Relaxed structures: Pm-3m BaSnO3(110) on Pm-3m UO3(110)

1 cell of BaSnO3(110) on 1 of UO3(110), with [001] along [001]; the film is strained by +0.2% and +0.2% in the plane and +0.0% along its normal. The learned potential PET-MAD placed the film on the substrate, for up to three pairs of terminations. DFT then relaxed up to 6 Å on each side of the interface, with the rest of the substrate held and the rest of the film rigid, and the same atoms of each slab alone.

The interface (7 Ba, 42 O, 7 Sn and 7 U atoms), relaxed in r2SCAN+rVV10:
63
Lattice="4.1305 0 0 0 5.8415 0 0 0 53.76" pbc="T T F"
O 0.008 1.126 6.555
O 2.064 5.704 7.938
U 4.129 0.079 8.013
O 0.008 1.823 9.437
O 0 4.758 9.506
U 0.01 2.991 10.973
O 2.076 3.081 10.969
O 0 1.46 12.412
O 0 4.381 12.412
U 0 0 13.872
O 2.065 0 13.872
O 0 1.46 15.332
O 0 4.381 15.332
U 0 2.921 16.793
O 2.065 2.921 16.793
O 0 1.46 18.253
O 0 4.381 18.253
U 0 0 19.713
O 2.065 0 19.713
O 0 1.46 21.174
O 0 4.381 21.174
O 2.063 2.919 22.644
U 4.128 2.916 22.636
O 4.125 1.439 24.084
O 4.126 4.369 24.102
U 4.122 5.837 25.562
O 2.057 5.84 25.683
O 4.121 1.371 27.089
O 4.121 4.47 27.096
Sn 4.119 2.917 28.471
O 2.054 2.917 28.592
Ba 2.054 5.838 28.598
O 4.119 1.45 29.954
O 4.119 4.383 29.954
Ba 2.053 2.915 31.41
O 2.053 5.835 31.427
Sn 4.118 5.835 31.425
O 4.117 1.453 32.873
O 4.117 4.374 32.873
O 2.052 2.913 34.331
Sn 4.117 2.913 34.331
Ba 2.052 5.834 34.331
O 4.117 1.453 35.789
O 4.117 4.374 35.789
Ba 2.052 2.913 37.248
O 2.052 5.834 37.248
Sn 4.117 5.834 37.248
O 4.117 1.453 38.706
O 4.117 4.374 38.706
O 2.052 2.913 40.164
Sn 4.117 2.913 40.164
Ba 2.052 5.834 40.164
O 4.117 1.453 41.622
O 4.117 4.374 41.622
Ba 2.05 2.887 43.042
O 2.052 0.011 43.093
Sn 4.117 5.828 43.089
O 4.118 4.231 44.35
O 4.116 1.301 44.724
Sn 4.117 2.974 45.921
O 2.052 2.628 46.015
Ba 2.05 5.688 46.158
O 4.116 4.474 47.166

The strained slab of Pm-3m BaSnO3(110) alone (7 Ba, 21 O and 7 Sn atoms), relaxed in r2SCAN+rVV10:
35
Lattice="4.1305 0 0 0 5.8415 0 0 0 33.6" pbc="T T F"
O 4.122 4.422 6.885
Ba 2.057 5.658 7.879
O 2.057 2.607 8.056
Sn 4.122 2.938 8.133
O 4.122 1.274 9.336
O 4.122 4.201 9.7
Ba 2.057 2.851 11.001
O 2.057 5.812 10.965
Sn 4.122 5.795 10.956
O 4.122 1.416 12.427
O 4.122 4.337 12.427
O 2.057 2.876 13.885
Sn 4.122 2.876 13.885
Ba 2.057 5.797 13.885
O 4.122 1.416 15.343
O 4.122 4.337 15.343
Ba 2.057 2.876 16.801
O 2.057 5.797 16.801
Sn 4.122 5.797 16.801
O 4.122 1.416 18.259
O 4.122 4.337 18.259
O 2.057 2.876 19.717
Sn 4.122 2.876 19.717
Ba 2.057 5.797 19.717
O 4.122 1.416 21.175
O 4.122 4.337 21.175
Ba 2.056 2.849 22.596
O 2.057 5.815 22.647
Sn 4.122 5.791 22.643
O 4.123 4.194 23.903
O 4.121 1.264 24.278
Sn 4.123 2.936 25.474
O 2.057 2.59 25.568
Ba 2.055 5.651 25.712
O 4.121 4.436 26.72
